Relaxed structures from a DFT study of these cases:
- rutile TiO2 with 1 Sr for Ti and 2 F for O in 8 formula units; lowest arrangement found, stress-free
- anatase TiO2 with 1 Sr for Ti and 2 F for O in 8 formula units; lowest arrangement found, stress-free
- α-PbO2-type TiO2 with 1 Sr for Ti and 2 F for O in 8 formula units; lowest arrangement found, stress-free

They can include metastable forms, forms that only their symmetry keeps from distorting, and reference structures, such as a clean host or a free molecule. Many lattices were held, and may come from another functional. Learned potentials proposed many of the starting structures, and made any amorphous part.

A crystal, started in the rutile structure (SrTi7O14F2), relaxed in PBEsol with the lattice free:
{"group": "Imm2", "cell": {"a": 6.355, "b": 11.896, "c": 7.655}, "sites": [["F", "4d", 0, 0.2713, 0.3347], ["O", "2a", 0, 0, 0.3117], ["O", "2a", 0, 0, 0.634], ["O", "2b", 0, 0.5, 0.3695], ["O", "2b", 0, 0.5, 0.6917], ["O", "4d", 0, 0.2416, 0.6818], ["O", "8e", 0.1904, 0.1186, 0.0093], ["O", "8e", 0.2094, 0.3436, 0.9706], ["Sr", "2b", 0, 0.5, 0.0633], ["Ti", "2a", 0, 0, 0.0743], ["Ti", "4d", 0, 0.1267, 0.492], ["Ti", "4d", 0, 0.2392, 0.9211], ["Ti", "4d", 0, 0.3848, 0.5302]]}

A crystal, started in the rutile structure (SrTi7O14F2), relaxed in r2SCAN+rVV10 with the lattice free:
{"group": "Imm2", "cell": {"a": 6.363, "b": 11.987, "c": 7.528}, "sites": [["F", "4d", 0, 0.2712, 0.3299], ["O", "2a", 0, 0, 0.3114], ["O", "2a", 0, 0, 0.6383], ["O", "2b", 0, 0.5, 0.367], ["O", "2b", 0, 0.5, 0.6934], ["O", "4d", 0, 0.2424, 0.6829], ["O", "8e", 0.1911, 0.1187, 0.0094], ["O", "8e", 0.2107, 0.3433, 0.9714], ["Sr", "2b", 0, 0.5, 0.0565], ["Ti", "2a", 0, 0, 0.0708], ["Ti", "4d", 0, 0.1268, 0.494], ["Ti", "4d", 0, 0.2397, 0.9257], ["Ti", "4d", 0, 0.385, 0.529]]}

A crystal, started in the rutile structure (SrTi7O14F2), relaxed in LDA with the lattice free:
{"group": "Imm2", "cell": {"a": 6.316, "b": 11.839, "c": 7.489}, "sites": [["F", "4d", 0, 0.2703, 0.3319], ["O", "2a", 0, 0, 0.3122], ["O", "2a", 0, 0, 0.6388], ["O", "2b", 0, 0.5, 0.3666], ["O", "2b", 0, 0.5, 0.6938], ["O", "4d", 0, 0.2426, 0.6818], ["O", "8e", 0.1912, 0.1185, 0.0087], ["O", "8e", 0.2102, 0.3432, 0.9721], ["Sr", "2b", 0, 0.5, 0.057], ["Ti", "2a", 0, 0, 0.0712], ["Ti", "4d", 0, 0.1264, 0.4932], ["Ti", "4d", 0, 0.2392, 0.9242], ["Ti", "4d", 0, 0.3845, 0.5293]]}

A crystal, started in the columbite structure (2 F, 14 O, 1 Sr and 7 Ti atoms), loosely relaxed in PBEsol with the lattice free:
24
Lattice="0.0234 0.0176 4.9785 4.7728 5.7143 0.0414 -4.6667 5.6266 -0.0022" pbc="T T T"
O -1.199 2.2 0.262
O 3.68 5.04 0.419
O -1.098 7.696 0.433
F -1.33 5.055 0.719
Ti 0.086 1.138 1.309
Ti -2.707 3.739 1.282
Ti 2.457 3.927 1.313
Ti 0.016 6.704 1.463
O 1.156 5.118 1.744
O -3.699 5.033 2.098
O 1.239 7.907 2.102
O 1.25 2.218 2.235
O -1.486 3.287 2.654
O 3.717 6.4 2.916
O -1.031 6.519 2.922
O -1.191 9.271 2.959
Ti 2.598 7.679 3.718
Sr 0.015 4.532 3.833
Ti -0.024 10.395 3.803
Ti -2.307 7.485 3.927
F 1.216 6.562 4.556
O 1.364 9.272 4.577
O -3.584 6.339 4.671
O 1.64 3.328 4.787

A crystal, started in the columbite structure (2 F, 14 O, 1 Sr and 7 Ti atoms), loosely relaxed in PBEsol with the lattice free:
24
Lattice="-0.056 -0.0078 4.9935 4.7674 5.7281 -0.0602 -4.6142 5.6013 0.0431" pbc="T T T"
F -0.794 5.181 0.156
O -1.243 1.943 0.396
O 3.682 4.936 0.394
O -1.174 7.765 0.397
Ti 2.578 3.733 1.19
Sr -2.247 3.929 1.335
Ti 0.118 6.67 1.332
Ti -0.012 0.989 1.411
O 1.095 4.922 2.007
O 1.277 2.143 2.146
O 1.3 7.671 2.096
O -3.866 5.119 2.315
O -1.044 6.243 2.808
O 3.566 6.497 2.87
O -1.193 9.144 2.869
F -1.003 3.457 3.268
Ti 0.408 4.732 3.679
Ti -2.369 7.301 3.795
Ti 0.042 10.288 3.759
Ti 2.358 7.462 3.856
O 1.284 9.071 4.25
O 1.369 3.449 4.538
O 1.175 6.249 4.58
O -3.517 6.222 4.74

A crystal, started in the columbite structure (2 F, 14 O, 1 Sr and 7 Ti atoms), loosely relaxed in PBEsol with the lattice free:
24
Lattice="0.0671 -0.0297 4.9978 4.6486 5.6175 0.029 -4.6823 5.6454 -0.0951" pbc="T T T"
O -1.248 7.801 0.199
O -0.989 4.997 0.348
O -1.112 2.16 0.425
O 3.49 4.972 0.826
Ti -2.034 3.698 1.136
Ti 2.179 3.771 1.109
Ti -0.046 6.721 1.147
Ti -0.076 0.976 1.297
F -3.356 5.018 1.807
O 1.238 2.052 2.106
O 1.049 4.915 2.053
O 1.211 7.771 2.198
F -1.423 8.784 2.544
O -1.023 6.254 2.812
O -1.23 3.52 2.918
O 3.607 6.436 2.942
Ti 0.026 4.705 3.62
Ti -2.43 7.346 3.629
Ti 2.3 7.449 3.725
Sr -0.009 10.041 3.716
O 1.397 3.494 4.466
O 1.112 6.25 4.594
O -3.517 6.358 4.578
O 1.567 8.849 4.819

A crystal, started in the columbite structure (2 F, 14 O, 1 Sr and 7 Ti atoms), loosely relaxed in PBEsol with the lattice free:
24
Lattice="0.156 0.1927 5.0233 4.8016 5.521 0.366 -4.6697 5.4147 0.0714" pbc="T T T"
O -1.372 5.24 0.487
O 1.305 2.46 0.583
O 3.605 4.926 0.613
O -0.956 7.699 0.672
Ti -0.102 1.093 0.958
Ti -2.618 3.873 1.055
Ti 2.577 3.648 1.583
Ti 0.136 6.417 1.593
O 1.173 4.841 1.826
O -3.72 4.935 2.039
O 1.371 7.673 2.231
O -1.422 3.481 2.474
F 1.532 2.338 2.962
O 3.82 6.38 3.045
O -0.87 6.312 3.073
O -1.202 9.085 3.28
Ti 2.609 7.642 3.762
Sr 0.349 4.229 4.058
Ti 0.103 10.134 4.083
Ti -1.944 6.956 4.484
O -3.564 5.958 4.63
F 1.343 6.407 4.697
O 1.474 9.03 4.765
O -1.134 2.368 5.042

A crystal, started in the columbite structure (2 F, 14 O, 1 Sr and 7 Ti atoms), loosely relaxed in PBEsol with the lattice free:
24
Lattice="-0.0319 -0.0458 4.9845 4.7543 5.7046 -0.0807 -4.6635 5.6297 -0.0216" pbc="T T T"
O -0.773 5.269 0.062
O -1.249 7.837 0.317
F -1.214 1.969 0.352
O 3.666 4.964 0.393
Ti 2.483 3.812 1.222
Sr -2.238 3.963 1.189
Ti -0.071 6.608 1.163
Ti 0.068 0.907 1.46
O 1.312 7.623 1.944
O 1.075 4.897 1.971
O 1.279 2.138 2.154
O -3.831 5.141 2.264
O -1.125 6.299 2.673
O 3.601 6.454 2.826
O -1.244 9.177 2.796
F -1.08 3.397 3.186
Ti 2.196 7.474 3.517
Ti 0.362 4.694 3.719
Ti -0.04 10.287 3.699
Ti -2.395 7.308 3.753
O 1.208 9.057 4.156
O 1.251 6.255 4.436
O 1.356 3.408 4.545
O -3.567 6.225 4.683

A crystal, started in the columbite structure (2 F, 14 O, 1 Sr and 7 Ti atoms), relaxed in PBEsol with the lattice free:
24
Lattice="-0.166 -0.0568 5.0108 4.666 5.3635 -0.2181 -5.1703 5.7834 0.0902" pbc="T T T"
O 4.27 5.15 0.261
O -1.669 7.636 0.31
Ti 0.213 1.613 0.494
O -1.655 2.204 0.513
O -1.534 4.89 0.482
Sr 2.291 4.236 1.106
Ti -0.629 6.476 1.194
Ti -2.556 3.634 1.383
O 1.229 1.995 1.889
O 0.785 7.524 2.06
O 0.36 4.904 2.276
F -3.944 4.728 2.366
O -1.621 6.322 2.852
F 2.917 6.06 3.007
O -1.82 3.373 3.063
O -1.792 9.203 3.229
Ti -2.701 7.549 3.543
Ti 1.61 7.238 3.673
Ti -0.44 4.515 3.771
Ti -0.321 10.103 3.892
O -4.064 6.461 4.257
O 0.582 3.156 4.497
O 0.725 8.773 4.601
O 0.534 6.031 4.708

A crystal, started in the columbite structure (2 F, 14 O, 1 Sr and 7 Ti atoms), loosely relaxed in r2SCAN+rVV10 with the lattice free:
24
Lattice="-0.1615 -0.0527 5.0148 4.689 5.3784 -0.2087 -5.1244 5.7375 0.0913" pbc="T T T"
O 4.278 5.165 0.258
O -1.621 7.627 0.337
Ti 0.225 1.602 0.51
O -1.64 2.188 0.506
O -1.5 4.877 0.488
Sr 2.32 4.232 1.099
Ti -0.582 6.466 1.21
Ti -2.532 3.626 1.377
O 1.219 1.99 1.919
O 0.828 7.52 2.075
O 0.402 4.895 2.288
F -3.919 4.72 2.352
O -1.577 6.294 2.871
F 2.992 6.064 2.996
O -1.787 3.361 3.051
O -1.74 9.164 3.242
Ti -2.667 7.521 3.561
Ti 1.659 7.227 3.685
Ti -0.416 4.503 3.77
Ti -0.275 10.088 3.888
O -3.98 6.397 4.303
O 0.61 3.137 4.5
O 0.777 8.764 4.603
O 0.586 6.017 4.714

A crystal, started in the columbite structure (2 F, 14 O, 1 Sr and 7 Ti atoms), loosely relaxed in LDA with the lattice free:
24
Lattice="-0.1583 -0.0494 4.9624 4.6518 5.3325 -0.2018 -5.0564 5.665 0.0922" pbc="T T T"
O 4.247 5.116 0.282
O -1.602 7.541 0.338
Ti 0.222 1.586 0.509
O -1.618 2.158 0.495
O -1.467 4.817 0.481
Sr 2.302 4.174 1.078
Ti -0.55 6.391 1.211
Ti -2.511 3.586 1.366
O 1.222 1.983 1.903
O 0.847 7.452 2.043
F -3.867 4.665 2.33
O 0.422 4.858 2.257
O -1.537 6.214 2.857
O -1.757 3.318 3.026
F 2.995 5.995 2.975
O -1.717 9.076 3.212
Ti -2.626 7.448 3.536
Ti -0.406 4.473 3.735
Ti 1.674 7.153 3.651
Ti -0.259 9.992 3.851
O -3.939 6.323 4.247
O 0.614 3.105 4.45
O 0.79 8.674 4.553
O 0.601 5.955 4.674
